Relaxed structures from a DFT study of these cases:
- F in place of one Ta atom 0.8 Å below the Si-terminated TaSi2(10-12) surface
- F in place of one Ta atom 1.2 Å below the Si-terminated TaSi2(10-12) surface
- F in place of one Ta atom 3.3 Å below the Si-terminated TaSi2(10-12) surface
- F in place of one Ta atom 4.2 Å below the Si-terminated TaSi2(10-12) surface

They can include metastable forms, forms that only their symmetry keeps from distorting, and reference structures, such as a clean host or a free molecule. Many lattices were held, and may come from another functional. Learned potentials proposed many of the starting structures, and made any amorphous part.

A slab (1 F, 52 Si and 23 Ta atoms), relaxed in rev-vdW-DF2 with the first 24 atoms held:
76
Lattice="9.6002 0 0 0 10.607 0 0 0 23.9" pbc="T T F"
Si 1.147 6.573 5.538
Si 5.947 6.573 5.538
Si 3.547 10.157 5.5
Si 8.347 10.157 5.5
Si 2.4 2.47 5.988
Si 7.2 2.47 5.988
Si 3.654 5.536 6.361
Si 8.454 5.536 6.361
Ta 1.2 9.047 6.38
Ta 6 9.047 6.38
Ta 0 1.433 6.81
Ta 4.8 1.433 6.81
Ta 1.2 4.425 7.24
Ta 6 4.425 7.24
Si 3.654 7.937 7.259
Si 8.454 7.937 7.259
Si 2.4 0.395 7.632
Si 7.2 0.395 7.632
Si 3.547 3.315 8.12
Si 8.347 3.315 8.12
Si 1.147 6.899 8.082
Si 5.947 6.899 8.082
Si 0 9.819 8.569
Si 4.8 9.819 8.569
Si 1.258 2.267 8.929
Si 6.057 2.265 8.911
Ta 3.586 5.797 8.979
Ta 8.387 5.793 8.99
Ta 2.395 8.758 9.412
Ta 7.189 8.77 9.409
Ta 3.603 1.165 9.826
Ta 8.398 1.156 9.819
Si 1.247 4.679 9.816
Si 6.034 4.666 9.84
Si 0.005 7.771 10.244
Si 4.803 7.751 10.238
Si 1.146 0.043 10.702
Si 5.925 0.036 10.707
Si 3.556 3.67 10.667
Si 8.321 3.653 10.687
Si 2.378 6.593 11.169
Si 7.155 6.552 11.161
Ta 1.189 2.548 11.541
Ta 6.012 2.516 11.504
Si 3.64 9.621 11.552
Si 8.432 9.652 11.555
Ta 0.001 5.553 11.934
Ta 4.834 5.552 12.04
Si 3.655 1.425 12.425
Si 8.472 1.463 12.415
Ta 1.158 8.543 12.512
Ta 5.983 8.499 12.471
Si 2.384 4.484 12.755
Si 7.266 4.418 12.908
Si 1.131 0.476 13.213
Si 8.356 7.471 13.165
Si 5.919 0.399 13.275
Si 3.434 7.401 13.354
Si 4.786 3.337 13.62
Si 9.493 3.505 13.803
Ta 3.558 9.898 14.109
Ta 8.328 9.929 14.118
Si 1.223 6.257 14.204
Si 5.788 6.5 14.381
Ta 7.193 2.226 14.498
Ta 2.404 2.343 14.475
Ta 3.522 5.181 14.926
Si 5.938 9.063 15.138
Si 9.467 7.826 15.317
Si 1.213 9.754 15.27
Si 4.798 1.158 15.368
Si 0.03 1.385 15.357
F 7.036 6.059 15.409
Si 1.121 4.253 15.743
Si 3.975 7.655 15.737
Si 5.399 3.532 15.906

A slab (1 F, 52 Si and 23 Ta atoms), relaxed in rev-vdW-DF2 with the first 24 atoms held:
76
Lattice="9.6002 0 0 0 10.607 0 0 0 23.9" pbc="T T F"
Si 1.147 6.573 5.538
Si 5.947 6.573 5.538
Si 3.547 10.157 5.5
Si 8.347 10.157 5.5
Si 2.4 2.47 5.988
Si 7.2 2.47 5.988
Si 3.654 5.536 6.361
Si 8.454 5.536 6.361
Ta 1.2 9.047 6.38
Ta 6 9.047 6.38
Ta 0 1.433 6.81
Ta 4.8 1.433 6.81
Ta 1.2 4.425 7.24
Ta 6 4.425 7.24
Si 3.654 7.937 7.259
Si 8.454 7.937 7.259
Si 2.4 0.395 7.632
Si 7.2 0.395 7.632
Si 3.547 3.315 8.12
Si 8.347 3.315 8.12
Si 1.147 6.899 8.082
Si 5.947 6.899 8.082
Si 0 9.819 8.569
Si 4.8 9.819 8.569
Si 1.254 2.266 8.934
Si 6.056 2.264 8.92
Ta 3.589 5.794 8.979
Ta 8.397 5.793 8.992
Ta 2.396 8.763 9.413
Ta 7.191 8.778 9.408
Ta 3.6 1.16 9.821
Ta 8.398 1.152 9.821
Si 1.25 4.675 9.82
Si 6.054 4.668 9.829
Si 4.799 7.753 10.233
Si 0.006 7.762 10.264
Si 3.549 3.65 10.65
Si 1.141 0.04 10.709
Si 5.932 0.051 10.702
Si 8.325 3.657 10.686
Si 7.154 6.587 11.141
Si 2.374 6.61 11.161
Ta 6.016 2.547 11.521
Ta 1.198 2.554 11.56
Si 3.638 9.632 11.552
Si 8.428 9.624 11.561
Ta 0.001 5.553 11.933
Ta 4.791 5.545 11.955
Si 3.675 1.419 12.409
Si 8.477 1.447 12.414
Ta 5.98 8.519 12.457
Ta 1.13 8.519 12.562
Si 2.426 4.489 12.759
Si 7.259 4.473 12.95
Si 1.129 0.453 13.221
Si 5.945 0.413 13.261
Si 8.211 7.327 13.345
Si 3.481 7.415 13.343
Si 4.8 3.267 13.723
Si 9.529 3.502 13.76
Ta 3.583 9.917 14.109
Ta 8.36 9.906 14.097
Si 1.288 6.28 14.174
Si 6.009 6.34 14.164
Ta 2.412 2.288 14.48
Ta 7.216 2.272 14.483
Ta 3.677 5.244 14.891
Si 6.01 9.261 15.177
Si 1.236 9.668 15.276
Si 4.912 1.216 15.373
Si 0.053 1.298 15.361
Si 9.467 7.771 15.381
Si 5.976 4.207 15.646
Si 1.381 4.285 15.675
Si 4.265 7.689 15.652
F 0.45 4.492 16.995

A slab (1 F, 52 Si and 23 Ta atoms), relaxed in rev-vdW-DF2 with the first 24 atoms held:
76
Lattice="9.6002 0 0 0 10.607 0 0 0 23.9" pbc="T T F"
Si 1.147 6.573 5.538
Si 5.947 6.573 5.538
Si 3.547 10.157 5.5
Si 8.347 10.157 5.5
Si 2.4 2.47 5.988
Si 7.2 2.47 5.988
Si 3.654 5.536 6.361
Si 8.454 5.536 6.361
Ta 1.2 9.047 6.38
Ta 6 9.047 6.38
Ta 0 1.433 6.81
Ta 4.8 1.433 6.81
Ta 1.2 4.425 7.24
Ta 6 4.425 7.24
Si 3.654 7.937 7.259
Si 8.454 7.937 7.259
Si 2.4 0.395 7.632
Si 7.2 0.395 7.632
Si 3.547 3.315 8.12
Si 8.347 3.315 8.12
Si 1.147 6.899 8.082
Si 5.947 6.899 8.082
Si 0 9.819 8.569
Si 4.8 9.819 8.569
Si 1.252 2.263 8.926
Si 6.054 2.264 8.922
Ta 3.59 5.788 8.978
Ta 8.388 5.794 8.976
Ta 2.386 8.774 9.406
Ta 7.19 8.77 9.405
Ta 3.603 1.166 9.828
Ta 8.401 1.162 9.839
Si 1.245 4.679 9.824
Si 6.051 4.678 9.814
Si 9.584 7.747 10.233
Si 4.8 7.755 10.232
Si 1.114 0.047 10.702
Si 5.937 0.048 10.725
Si 3.53 3.645 10.681
Si 8.339 3.645 10.696
Si 2.371 6.581 11.137
Si 7.176 6.579 11.167
Ta 1.169 2.545 11.545
Ta 5.984 2.553 11.505
Si 3.674 9.641 11.544
Si 8.451 9.652 11.563
Ta 4.792 5.545 11.926
Ta 0.008 5.553 11.966
Si 3.662 1.45 12.423
Ta 1.19 8.513 12.428
Ta 5.977 8.54 12.45
Si 8.319 1.489 12.548
Si 2.395 4.469 12.792
Si 7.209 4.482 12.804
Si 1.167 0.389 13.228
Si 6.127 0.509 13.302
Si 3.517 7.391 13.266
Si 8.299 7.41 13.334
Si 4.854 3.248 13.8
Si 0.014 3.262 13.794
Si 6.044 6.334 14.095
Ta 3.529 9.866 14.09
Ta 8.422 9.887 14.139
Si 1.236 6.365 14.267
Ta 2.428 2.273 14.487
Ta 3.677 5.243 14.882
Ta 8.457 5.258 14.937
Si 1.247 9.046 15.098
Si 6.003 9.284 15.134
Si 4.865 1.102 15.274
Si 0.411 0.921 15.45
Si 4.213 7.7 15.596
Si 1.256 4.35 15.723
Si 9.022 7.633 15.702
F 7.207 3.856 16.143
Si 5.985 5.203 16.201

A slab (1 F, 52 Si and 23 Ta atoms), relaxed in rev-vdW-DF2 with the first 24 atoms held:
76
Lattice="9.6002 0 0 0 10.607 0 0 0 23.9" pbc="T T F"
Si 1.147 6.573 5.538
Si 5.947 6.573 5.538
Si 3.547 10.157 5.5
Si 8.347 10.157 5.5
Si 2.4 2.47 5.988
Si 7.2 2.47 5.988
Si 3.654 5.536 6.361
Si 8.454 5.536 6.361
Ta 1.2 9.047 6.38
Ta 6 9.047 6.38
Ta 0 1.433 6.81
Ta 4.8 1.433 6.81
Ta 1.2 4.425 7.24
Ta 6 4.425 7.24
Si 3.654 7.937 7.259
Si 8.454 7.937 7.259
Si 2.4 0.395 7.632
Si 7.2 0.395 7.632
Si 3.547 3.315 8.12
Si 8.347 3.315 8.12
Si 1.147 6.899 8.082
Si 5.947 6.899 8.082
Si 0 9.819 8.569
Si 4.8 9.819 8.569
Si 1.251 2.264 8.933
Si 6.051 2.261 8.918
Ta 3.588 5.787 8.978
Ta 8.389 5.788 8.968
Ta 2.385 8.775 9.41
Ta 7.189 8.766 9.406
Ta 3.609 1.168 9.835
Ta 8.392 1.159 9.847
Si 1.241 4.675 9.82
Si 6.048 4.675 9.82
Si 4.794 7.747 10.213
Si 9.581 7.742 10.222
Si 5.94 0.045 10.721
Si 1.107 0.052 10.702
Si 8.329 3.639 10.711
Si 3.536 3.654 10.691
Si 2.371 6.567 11.141
Si 7.19 6.554 11.166
Ta 5.979 2.535 11.49
Ta 1.175 2.548 11.562
Si 3.665 9.633 11.555
Si 8.445 9.647 11.564
Ta 4.804 5.567 11.94
Ta 0.01 5.545 11.963
Si 3.653 1.434 12.424
Ta 1.182 8.511 12.403
Ta 5.971 8.52 12.393
Si 8.282 1.494 12.57
Si 2.396 4.498 12.793
Si 7.168 4.487 12.821
Si 1.157 0.384 13.217
Si 3.517 7.397 13.252
Si 8.331 7.391 13.308
Si 6.118 0.456 13.391
Si 9.565 3.268 13.801
Si 4.929 3.213 13.85
Ta 3.522 9.855 14.124
Ta 8.411 9.856 14.142
Si 5.995 6.442 14.214
Si 1.202 6.38 14.285
Ta 2.409 2.309 14.468
Ta 3.646 5.217 14.904
Ta 8.41 5.269 14.94
Si 1.207 8.913 15.049
Si 5.986 8.964 14.995
Si 4.754 1.204 15.272
Si 0.497 0.832 15.468
Si 1.184 4.334 15.731
Si 3.816 7.673 15.656
Si 8.814 7.653 15.723
Si 6.031 4.603 15.782
F 5.425 1.375 16.752

A slab (1 F, 52 Si and 23 Ta atoms), relaxed in rev-vdW-DF2 with the first 24 atoms held:
76
Lattice="9.6002 0 0 0 10.607 0 0 0 23.9" pbc="T T F"
Si 1.147 6.573 5.538
Si 5.947 6.573 5.538
Si 3.547 10.157 5.5
Si 8.347 10.157 5.5
Si 2.4 2.47 5.988
Si 7.2 2.47 5.988
Si 3.654 5.536 6.361
Si 8.454 5.536 6.361
Ta 1.2 9.047 6.38
Ta 6 9.047 6.38
Ta 0 1.433 6.81
Ta 4.8 1.433 6.81
Ta 1.2 4.425 7.24
Ta 6 4.425 7.24
Si 3.654 7.937 7.259
Si 8.454 7.937 7.259
Si 2.4 0.395 7.632
Si 7.2 0.395 7.632
Si 3.547 3.315 8.12
Si 8.347 3.315 8.12
Si 1.147 6.899 8.082
Si 5.947 6.899 8.082
Si 0 9.819 8.569
Si 4.8 9.819 8.569
Si 1.251 2.266 8.939
Si 6.049 2.256 8.94
Ta 3.587 5.796 8.971
Ta 8.383 5.782 8.972
Ta 2.407 8.765 9.439
Ta 7.203 8.765 9.386
Ta 3.603 1.155 9.84
Ta 8.408 1.169 9.822
Si 1.231 4.679 9.821
Si 6.05 4.673 9.819
Si 9.581 7.757 10.209
Si 4.875 7.727 10.358
Si 5.953 0.017 10.681
Si 1.135 0.058 10.728
Si 3.523 3.655 10.673
Si 8.331 3.655 10.663
Si 7.087 6.661 11.09
Si 2.359 6.583 11.15
Si 8.444 9.665 11.538
Ta 5.992 2.525 11.572
Ta 1.183 2.556 11.563
Si 3.683 9.643 11.597
Ta 4.768 5.523 11.935
Ta 9.542 5.581 11.948
Si 8.449 1.426 12.428
Si 3.627 1.455 12.436
Ta 1.149 8.523 12.417
Si 7.189 4.489 12.761
Si 2.34 4.555 12.789
Si 5.9 0.333 13.118
Si 3.575 7.482 13.198
Si 1.129 0.378 13.325
Si 8.39 7.362 13.384
F 6.797 8.229 13.481
Si 4.775 3.343 13.735
Si 9.54 3.27 13.835
Ta 3.53 9.94 14.192
Ta 8.344 9.92 14.171
Si 5.929 6.059 14.268
Si 1.17 6.465 14.251
Ta 7.132 2.266 14.493
Ta 2.364 2.352 14.49
Ta 8.344 5.265 14.929
Ta 3.556 5.281 14.952
Si 1.209 8.997 15.108
Si 0.118 1.215 15.39
Si 5.993 10.247 15.389
Si 4.684 1.599 15.505
Si 3.766 7.746 15.582
Si 1.141 4.422 15.71
Si 5.901 4.169 15.84
Si 8.92 7.686 15.769

A slab (1 F, 52 Si and 23 Ta atoms), relaxed in rev-vdW-DF2 with the first 24 atoms held:
76
Lattice="9.6002 0 0 0 10.607 0 0 0 23.9" pbc="T T F"
Si 1.147 6.573 5.538
Si 5.947 6.573 5.538
Si 3.547 10.157 5.5
Si 8.347 10.157 5.5
Si 2.4 2.47 5.988
Si 7.2 2.47 5.988
Si 3.654 5.536 6.361
Si 8.454 5.536 6.361
Ta 1.2 9.047 6.38
Ta 6 9.047 6.38
Ta 0 1.433 6.81
Ta 4.8 1.433 6.81
Ta 1.2 4.425 7.24
Ta 6 4.425 7.24
Si 3.654 7.937 7.259
Si 8.454 7.937 7.259
Si 2.4 0.395 7.632
Si 7.2 0.395 7.632
Si 3.547 3.315 8.12
Si 8.347 3.315 8.12
Si 1.147 6.899 8.082
Si 5.947 6.899 8.082
Si 0 9.819 8.569
Si 4.8 9.819 8.569
Si 1.252 2.27 8.932
Si 6.048 2.268 8.933
Ta 3.591 5.796 8.977
Ta 8.378 5.79 8.992
Ta 2.41 8.759 9.436
Ta 7.204 8.768 9.377
Ta 3.601 1.156 9.83
Ta 8.403 1.169 9.817
Si 1.236 4.679 9.825
Si 6.051 4.682 9.835
Si 9.573 7.756 10.212
Si 4.881 7.721 10.343
Si 5.951 0.025 10.639
Si 1.122 0.048 10.716
Si 3.538 3.66 10.686
Si 8.351 3.667 10.677
Si 2.39 6.579 11.163
Si 7.08 6.713 11.163
Ta 1.199 2.543 11.548
Ta 6.019 2.497 11.56
Si 3.662 9.648 11.58
Si 8.414 9.622 11.567
Ta 4.799 5.533 11.991
Ta 9.578 5.601 11.979
Si 3.65 1.438 12.421
Si 8.457 1.409 12.408
Ta 1.16 8.514 12.386
Si 2.341 4.534 12.78
Si 7.201 4.471 12.764
Si 5.93 0.213 13.061
Si 3.606 7.492 13.2
Si 1.152 0.366 13.298
Si 8.185 7.444 13.273
Si 4.8 3.308 13.719
Si 9.56 3.246 13.812
Ta 3.533 9.942 14.146
Ta 8.39 9.919 14.169
Si 6.041 6.284 14.289
Si 1.143 6.454 14.297
Ta 7.143 2.224 14.47
Ta 2.389 2.312 14.475
Ta 3.533 5.191 14.916
Ta 8.397 5.23 14.897
Si 1.151 8.927 15.024
Si 6.04 10.249 15.326
Si 0.123 1.247 15.371
F 5.865 7.577 15.377
Si 4.715 1.613 15.517
Si 3.312 7.662 15.599
Si 5.948 4.282 15.71
Si 1.15 4.358 15.718
Si 8.722 7.671 15.677

A slab (1 F, 52 Si and 23 Ta atoms), relaxed in rev-vdW-DF2 with the first 24 atoms held:
76
Lattice="9.6002 0 0 0 10.607 0 0 0 23.9" pbc="T T F"
Si 1.147 6.573 5.538
Si 5.947 6.573 5.538
Si 3.547 10.157 5.5
Si 8.347 10.157 5.5
Si 2.4 2.47 5.988
Si 7.2 2.47 5.988
Si 3.654 5.536 6.361
Si 8.454 5.536 6.361
Ta 1.2 9.047 6.38
Ta 6 9.047 6.38
Ta 0 1.433 6.81
Ta 4.8 1.433 6.81
Ta 1.2 4.425 7.24
Ta 6 4.425 7.24
Si 3.654 7.937 7.259
Si 8.454 7.937 7.259
Si 2.4 0.395 7.632
Si 7.2 0.395 7.632
Si 3.547 3.315 8.12
Si 8.347 3.315 8.12
Si 1.147 6.899 8.082
Si 5.947 6.899 8.082
Si 0 9.819 8.569
Si 4.8 9.819 8.569
Si 1.243 2.277 8.938
Ta 3.59 5.805 8.965
Ta 8.387 5.776 8.992
Si 5.997 2.212 9.081
Ta 2.401 8.782 9.418
Ta 7.206 8.762 9.398
Ta 3.556 1.15 9.76
Ta 8.423 1.152 9.82
Si 1.251 4.669 9.835
Si 6.045 4.628 9.874
Si 4.819 7.758 10.215
Si 9.592 7.756 10.225
Si 6.012 0.131 10.63
Si 3.554 3.704 10.639
Si 1.136 0.067 10.723
Si 8.278 3.633 10.696
Si 2.387 6.585 11.157
Si 7.181 6.591 11.154
Si 3.715 9.685 11.54
Ta 1.239 2.567 11.557
Si 8.461 9.68 11.568
Ta 0.002 5.545 11.988
Ta 4.814 5.616 11.996
F 5.169 1.972 12.099
Si 3.546 1.372 12.404
Si 8.413 1.501 12.448
Ta 1.205 8.534 12.398
Ta 6.003 8.594 12.401
Si 7.111 4.364 12.791
Si 2.441 4.54 12.794
Si 8.346 7.431 13.257
Si 3.543 7.45 13.289
Si 1.186 0.375 13.375
Si 6.11 0.203 13.766
Si 0.049 3.318 13.789
Si 4.971 3.483 13.858
Ta 3.613 9.903 14.124
Ta 8.479 9.873 14.165
Si 6.038 6.443 14.287
Si 1.216 6.467 14.301
Ta 2.465 2.375 14.463
Ta 7.288 2.374 14.649
Ta 8.426 5.275 14.906
Ta 3.63 5.332 14.968
Si 1.253 8.869 15.05
Si 6.086 8.776 15.121
Si 4.819 1.485 15.284
Si 0.12 1.356 15.352
Si 1.219 4.4 15.701
Si 8.662 7.696 15.67
Si 3.839 7.756 15.71
Si 6.006 4.462 15.831

A slab (1 F, 52 Si and 23 Ta atoms), relaxed in rev-vdW-DF2 with the first 24 atoms held:
76
Lattice="9.6002 0 0 0 10.607 0 0 0 23.9" pbc="T T F"
Si 1.147 6.573 5.538
Si 5.947 6.573 5.538
Si 3.547 10.157 5.5
Si 8.347 10.157 5.5
Si 2.4 2.47 5.988
Si 7.2 2.47 5.988
Si 3.654 5.536 6.361
Si 8.454 5.536 6.361
Ta 1.2 9.047 6.38
Ta 6 9.047 6.38
Ta 0 1.433 6.81
Ta 4.8 1.433 6.81
Ta 1.2 4.425 7.24
Ta 6 4.425 7.24
Si 3.654 7.937 7.259
Si 8.454 7.937 7.259
Si 2.4 0.395 7.632
Si 7.2 0.395 7.632
Si 3.547 3.315 8.12
Si 8.347 3.315 8.12
Si 1.147 6.899 8.082
Si 5.947 6.899 8.082
Si 0 9.819 8.569
Si 4.8 9.819 8.569
Si 1.249 2.26 8.935
Ta 3.586 5.799 8.973
Ta 8.392 5.78 8.983
Si 6.008 2.226 9.084
Ta 2.388 8.771 9.405
Ta 7.185 8.77 9.409
Ta 8.422 1.134 9.824
Ta 3.594 1.163 9.836
Si 1.248 4.657 9.831
Si 6.055 4.668 9.803
Si 4.799 7.776 10.205
Si 9.582 7.754 10.223
Si 8.299 3.603 10.642
Si 3.49 3.673 10.627
Si 1.15 0.053 10.725
Si 5.977 0.198 10.723
Si 7.182 6.549 11.165
Si 2.351 6.567 11.15
Si 8.442 9.644 11.543
Ta 1.201 2.541 11.568
Si 3.646 9.628 11.556
Ta 4.745 5.662 11.919
Ta 9.578 5.495 11.98
Si 3.72 1.399 12.437
F 5.737 3.794 12.419
Ta 1.167 8.498 12.423
Ta 5.995 8.554 12.398
Si 8.463 1.445 12.47
Si 2.467 4.458 12.797
Si 7.443 3.978 12.894
Si 1.197 0.358 13.28
Si 3.49 7.427 13.276
Si 8.33 7.39 13.276
Si 5.934 0.437 13.399
Si 0.095 3.202 13.913
Ta 3.592 9.854 14.148
Ta 8.389 9.857 14.111
Si 1.223 6.417 14.245
Si 5.994 6.445 14.252
Ta 2.456 2.283 14.483
Si 4.871 2.933 14.531
Ta 7.353 2.158 14.774
Ta 3.658 5.231 14.923
Ta 8.45 5.256 14.879
Si 6.062 8.911 15.033
Si 1.214 9.037 15.097
Si 0.192 1.135 15.397
Si 5.01 0.843 15.703
Si 1.246 4.41 15.71
Si 4.008 7.653 15.661
Si 8.903 7.668 15.662
Si 6.132 4.477 15.755
